Relaxed structures: P-3m1 Sb2Te(0001) on P21/m ZrSe3(001)

5 cells of Sb2Te(0001) on 4 of ZrSe3(001), with [1-100] along [010]; the film is strained by +0.6% and +0.4% in the plane and −0.6% along its normal. The learned potential PET-MAD placed the film on the substrate, for up to three pairs of terminations. DFT then relaxed up to 6 Å on each side of the interface, with the rest of the substrate held and the rest of the film rigid, and the same atoms of each slab alone.

The interface (30 Sb, 72 Se, 15 Te and 24 Zr atoms), relaxed in r2SCAN+rVV10:
141
Lattice="-7.522 0 0 -3.761 -10.8353 0 0 0 57.6" pbc="T T F"
Se -10.35 -8.68 7.179
Se -6.589 -8.68 7.179
Se -6.58 -5.603 7.154
Se -2.819 -5.603 7.154
Se -6.589 -3.263 7.179
Se -2.828 -3.263 7.179
Se -6.58 -0.185 7.154
Se -2.819 -0.185 7.154
Zr -8.465 -9.857 8.799
Zr -4.704 -9.857 8.799
Zr -8.465 -4.44 8.799
Zr -4.704 -4.44 8.799
Se -8.462 -7.146 9.786
Se -4.701 -7.146 9.786
Se -4.701 -1.728 9.786
Se -0.94 -1.728 9.786
Se -10.344 -9.858 10.782
Se -6.583 -9.858 10.782
Se -6.583 -4.44 10.782
Se -2.822 -4.44 10.782
Zr -6.582 -7.147 11.768
Zr -2.821 -7.147 11.768
Zr -6.582 -1.729 11.768
Zr -2.821 -1.729 11.768
Se -8.462 -8.345 13.372
Se -4.701 -8.345 13.372
Se -8.462 -5.992 13.429
Se -4.701 -5.992 13.429
Se -8.462 -2.928 13.372
Se -4.701 -2.928 13.372
Se -4.701 -0.574 13.429
Se -0.94 -0.574 13.429
Se -10.343 -9.779 16.609
Se -6.582 -9.779 16.609
Se -6.582 -4.362 16.609
Se -2.821 -4.362 16.609
Se -6.582 -7.425 16.666
Se -2.821 -7.425 16.666
Se -6.582 -2.008 16.666
Se -2.821 -2.008 16.666
Zr -8.462 -8.624 18.271
Zr -4.701 -8.624 18.271
Zr -8.462 -3.206 18.271
Zr -4.701 -3.206 18.271
Se -8.462 -5.911 19.243
Se -4.701 -5.911 19.243
Se -4.701 -0.493 19.243
Se -0.94 -0.493 19.243
Se -10.343 -8.626 20.259
Se -6.582 -8.626 20.259
Se -6.582 -3.208 20.259
Se -2.821 -3.208 20.259
Zr -6.582 -5.913 21.232
Zr -2.821 -5.913 21.232
Zr -6.582 -0.495 21.232
Zr -2.821 -0.495 21.232
Se -8.462 -7.112 22.836
Se -4.701 -7.112 22.836
Se -4.701 -1.694 22.836
Se -0.94 -1.694 22.836
Se -8.462 -10.175 22.893
Se -4.701 -10.175 22.893
Se -8.462 -4.758 22.893
Se -4.701 -4.758 22.893
Se -10.343 -8.545 26.073
Se -6.582 -8.545 26.073
Se -6.582 -6.191 26.13
Se -2.821 -6.191 26.13
Se -6.582 -3.128 26.073
Se -2.821 -3.128 26.073
Se -6.582 -0.774 26.13
Se -2.821 -0.774 26.13
Zr -8.462 -7.39 27.735
Zr -4.701 -7.39 27.735
Zr -4.701 -1.972 27.735
Zr -0.94 -1.972 27.735
Se -8.466 -10.096 28.701
Se -4.7 -10.097 28.701
Se -8.468 -4.68 28.701
Se -4.698 -4.679 28.702
Se -6.583 -7.39 29.722
Se -2.821 -7.391 29.725
Se -6.583 -1.975 29.722
Se -2.821 -1.972 29.723
Zr -10.345 -10.107 30.69
Zr -6.584 -10.088 30.683
Zr -6.584 -4.686 30.679
Zr -2.823 -4.675 30.693
Se -8.479 -8.92 32.327
Se -4.696 -8.912 32.312
Se -8.467 -5.867 32.314
Se -4.705 -5.873 32.308
Se -8.447 -3.492 32.306
Se -4.723 -3.499 32.323
Se -4.683 -0.46 32.296
Se -0.963 -0.451 32.315
Sb -2.812 -7.224 35.43
Sb -6.571 -9.393 35.472
Sb -6.575 -5.043 35.468
Sb -2.806 -2.861 35.458
Sb -6.566 -0.726 35.469
Sb -4.057 -9.382 36.967
Sb -7.83 -7.216 36.958
Sb -4.054 -5.048 36.95
Sb -7.828 -2.881 36.983
Sb -4.066 -0.713 36.989
Sb -9.057 -9.399 39.267
Sb -5.294 -7.231 39.264
Sb -9.056 -5.065 39.266
Sb -5.295 -2.897 39.267
Sb -1.534 -0.731 39.267
Sb -6.543 -9.396 40.777
Sb -2.782 -7.229 40.777
Sb -6.543 -5.062 40.777
Sb -2.782 -2.895 40.777
Sb -6.543 -0.728 40.777
Te -4.035 -9.395 43.308
Te -7.796 -7.228 43.308
Te -4.035 -5.061 43.308
Te -7.796 -2.893 43.308
Te -4.035 -0.726 43.308
Sb -9.049 -9.392 44.988
Sb -5.288 -7.225 44.988
Sb -9.049 -5.058 44.988
Sb -5.288 -2.891 44.988
Sb -1.527 -0.724 44.988
Te -6.546 -9.393 46.898
Te -2.784 -7.226 46.898
Te -6.546 -5.058 46.898
Te -2.784 -2.891 46.898
Te -6.546 -0.724 46.898
Sb -4.034 -9.392 48.85
Sb -7.795 -7.225 48.85
Sb -4.034 -5.058 48.85
Sb -7.795 -2.891 48.85
Sb -4.034 -0.724 48.85
Te -9.055 -9.394 50.516
Te -5.294 -7.227 50.516
Te -9.055 -5.06 50.516
Te -5.294 -2.893 50.516
Te -1.533 -0.726 50.516

The strained slab of P-3m1 Sb2Te(0001) alone (30 Sb and 15 Te atoms), relaxed in r2SCAN+rVV10:
45
Lattice="-7.522 0 0 -3.761 -10.8353 0 0 0 28.8" pbc="T T F"
Sb -6.577 -9.383 6.86
Sb -2.816 -7.215 6.86
Sb -6.577 -5.048 6.862
Sb -2.815 -2.881 6.862
Sb -6.577 -0.714 6.861
Sb -4.062 -9.384 8.373
Sb -7.823 -7.218 8.373
Sb -4.061 -5.051 8.374
Sb -7.822 -2.883 8.375
Sb -4.062 -0.716 8.374
Sb -9.079 -9.39 10.668
Sb -5.319 -7.223 10.668
Sb -9.08 -5.056 10.668
Sb -5.319 -2.889 10.668
Sb -1.558 -0.722 10.668
Sb -6.564 -9.391 12.177
Sb -2.803 -7.224 12.177
Sb -6.564 -5.057 12.177
Sb -2.803 -2.89 12.177
Sb -6.564 -0.723 12.177
Te -4.057 -9.39 14.708
Te -7.818 -7.223 14.708
Te -4.057 -5.056 14.708
Te -7.818 -2.889 14.708
Te -4.057 -0.722 14.708
Sb -9.07 -9.387 16.387
Sb -5.309 -7.22 16.387
Sb -9.07 -5.053 16.387
Sb -5.309 -2.886 16.387
Sb -1.548 -0.719 16.387
Te -6.567 -9.388 18.297
Te -2.806 -7.221 18.297
Te -6.567 -5.054 18.297
Te -2.806 -2.887 18.297
Te -6.567 -0.72 18.297
Sb -4.055 -9.388 20.249
Sb -7.816 -7.221 20.249
Sb -4.055 -5.053 20.249
Sb -7.816 -2.886 20.249
Sb -4.055 -0.719 20.249
Te -9.076 -9.39 21.915
Te -5.315 -7.222 21.915
Te -9.076 -5.055 21.915
Te -5.315 -2.888 21.915
Te -1.554 -0.721 21.915

The interface (30 Sb, 72 Se, 15 Te and 24 Zr atoms), relaxed in r2SCAN+rVV10:
141
Lattice="-7.522 0 0 -3.761 -10.8353 0 0 0 57.6" pbc="T T F"
Se -10.35 -8.68 7.079
Se -6.589 -8.68 7.079
Se -6.58 -5.603 7.054
Se -2.819 -5.603 7.054
Se -6.589 -3.263 7.079
Se -2.828 -3.263 7.079
Se -6.58 -0.185 7.054
Se -2.819 -0.185 7.054
Zr -8.465 -9.857 8.7
Zr -4.704 -9.857 8.7
Zr -8.465 -4.44 8.7
Zr -4.704 -4.44 8.7
Se -8.462 -7.146 9.687
Se -4.701 -7.146 9.687
Se -4.701 -1.728 9.687
Se -0.94 -1.728 9.687
Se -10.344 -9.858 10.682
Se -6.583 -9.858 10.682
Se -6.583 -4.44 10.682
Se -2.822 -4.44 10.682
Zr -6.582 -7.147 11.668
Zr -2.821 -7.147 11.668
Zr -6.582 -1.729 11.668
Zr -2.821 -1.729 11.668
Se -8.462 -8.345 13.273
Se -4.701 -8.345 13.273
Se -8.462 -5.992 13.33
Se -4.701 -5.992 13.33
Se -8.462 -2.928 13.273
Se -4.701 -2.928 13.273
Se -4.701 -0.574 13.33
Se -0.94 -0.574 13.33
Se -10.343 -9.779 16.509
Se -6.582 -9.779 16.509
Se -6.582 -4.362 16.509
Se -2.821 -4.362 16.509
Se -6.582 -7.425 16.567
Se -2.821 -7.425 16.567
Se -6.582 -2.008 16.567
Se -2.821 -2.008 16.567
Zr -8.462 -8.624 18.171
Zr -4.701 -8.624 18.171
Zr -8.462 -3.206 18.171
Zr -4.701 -3.206 18.171
Se -8.462 -5.911 19.144
Se -4.701 -5.911 19.144
Se -4.701 -0.493 19.144
Se -0.94 -0.493 19.144
Se -10.343 -8.626 20.16
Se -6.582 -8.626 20.16
Se -6.582 -3.208 20.16
Se -2.821 -3.208 20.16
Zr -6.582 -5.913 21.132
Zr -2.821 -5.913 21.132
Zr -6.582 -0.495 21.132
Zr -2.821 -0.495 21.132
Se -8.462 -7.112 22.736
Se -4.701 -7.112 22.736
Se -4.701 -1.694 22.736
Se -0.94 -1.694 22.736
Se -8.462 -10.175 22.794
Se -4.701 -10.175 22.794
Se -8.462 -4.758 22.794
Se -4.701 -4.758 22.794
Se -10.343 -8.545 25.973
Se -6.582 -8.545 25.973
Se -6.582 -6.191 26.031
Se -2.821 -6.191 26.031
Se -6.582 -3.128 25.973
Se -2.821 -3.128 25.973
Se -6.582 -0.774 26.031
Se -2.821 -0.774 26.031
Zr -8.462 -7.39 27.635
Zr -4.701 -7.39 27.635
Zr -4.701 -1.972 27.635
Zr -0.94 -1.972 27.635
Se -8.461 -10.097 28.607
Se -4.701 -10.096 28.606
Se -8.458 -4.679 28.606
Se -4.704 -4.679 28.606
Se -6.581 -7.392 29.628
Se -2.821 -7.39 29.626
Se -6.581 -1.972 29.628
Se -2.821 -1.974 29.626
Zr -10.342 -10.09 30.592
Zr -6.58 -10.106 30.592
Zr -6.582 -4.68 30.597
Zr -2.82 -4.681 30.586
Se -8.447 -8.921 32.225
Se -4.715 -8.925 32.235
Se -8.469 -5.863 32.222
Se -4.695 -5.863 32.219
Se -8.47 -3.506 32.231
Se -4.694 -3.505 32.227
Se -4.715 -0.443 32.226
Se -0.925 -0.448 32.216
Te -10.323 -9.034 35.516
Te -6.566 -6.881 35.486
Te -2.815 -4.702 35.514
Te -6.567 -2.517 35.492
Te -2.801 -0.366 35.516
Sb -7.821 -4.704 37.149
Sb -7.822 -9.034 37.169
Sb -4.07 -6.87 37.167
Sb -4.069 -2.534 37.167
Sb -0.301 -0.369 37.172
Te -5.302 -9.035 39.145
Te -9.066 -6.862 39.135
Te -5.308 -4.702 39.136
Te -1.543 -2.541 39.135
Te -5.301 -0.366 39.145
Sb -10.313 -9.039 41.081
Sb -6.552 -6.872 41.081
Sb -2.791 -4.705 41.081
Sb -6.552 -2.538 41.081
Sb -2.791 -0.37 41.081
Te -7.806 -9.035 42.761
Te -4.045 -6.868 42.761
Te -7.806 -4.701 42.761
Te -4.045 -2.534 42.761
Te -0.284 -0.367 42.761
Sb -5.3 -9.037 45.297
Sb -9.061 -6.87 45.297
Sb -5.3 -4.703 45.297
Sb -1.539 -2.536 45.297
Sb -5.3 -0.369 45.297
Sb -10.312 -9.031 46.797
Sb -6.551 -6.864 46.797
Sb -2.79 -4.697 46.797
Sb -6.551 -2.53 46.797
Sb -2.79 -0.363 46.797
Sb -7.803 -9.036 49.099
Sb -4.042 -6.869 49.099
Sb -7.803 -4.702 49.099
Sb -4.042 -2.534 49.099
Sb -0.281 -0.368 49.099
Sb -5.299 -9.035 50.599
Sb -9.06 -6.868 50.599
Sb -5.299 -4.701 50.599
Sb -1.538 -2.534 50.599
Sb -5.299 -0.367 50.599

The strained slab of P-3m1 Sb2Te(0001) alone (30 Sb and 15 Te atoms), relaxed in r2SCAN+rVV10:
45
Lattice="-7.522 0 0 -3.761 -10.8353 0 0 0 28.8" pbc="T T F"
Te -10.331 -9.036 6.847
Te -6.57 -6.869 6.847
Te -2.809 -4.702 6.847
Te -6.57 -2.535 6.847
Te -2.809 -0.368 6.847
Sb -7.824 -9.037 8.508
Sb -4.062 -6.87 8.508
Sb -7.823 -4.703 8.508
Sb -4.062 -2.536 8.508
Sb -0.301 -0.369 8.508
Te -5.313 -9.037 10.462
Te -9.074 -6.87 10.462
Te -5.313 -4.703 10.462
Te -1.552 -2.536 10.462
Te -5.313 -0.369 10.462
Sb -10.326 -9.04 12.406
Sb -6.565 -6.873 12.406
Sb -2.804 -4.706 12.406
Sb -6.565 -2.539 12.406
Sb -2.804 -0.372 12.406
Te -7.819 -9.036 14.086
Te -4.058 -6.869 14.086
Te -7.819 -4.702 14.086
Te -4.058 -2.535 14.086
Te -0.297 -0.368 14.086
Sb -5.313 -9.038 16.622
Sb -9.074 -6.871 16.622
Sb -5.313 -4.704 16.622
Sb -1.552 -2.537 16.622
Sb -5.313 -0.37 16.622
Sb -10.325 -9.032 18.122
Sb -6.564 -6.865 18.122
Sb -2.803 -4.698 18.122
Sb -6.564 -2.531 18.122
Sb -2.803 -0.364 18.122
Sb -7.816 -9.037 20.424
Sb -4.055 -6.87 20.424
Sb -7.816 -4.703 20.424
Sb -4.055 -2.536 20.424
Sb -0.294 -0.369 20.424
Sb -5.312 -9.036 21.923
Sb -9.073 -6.869 21.923
Sb -5.312 -4.702 21.923
Sb -1.551 -2.535 21.923
Sb -5.312 -0.368 21.923
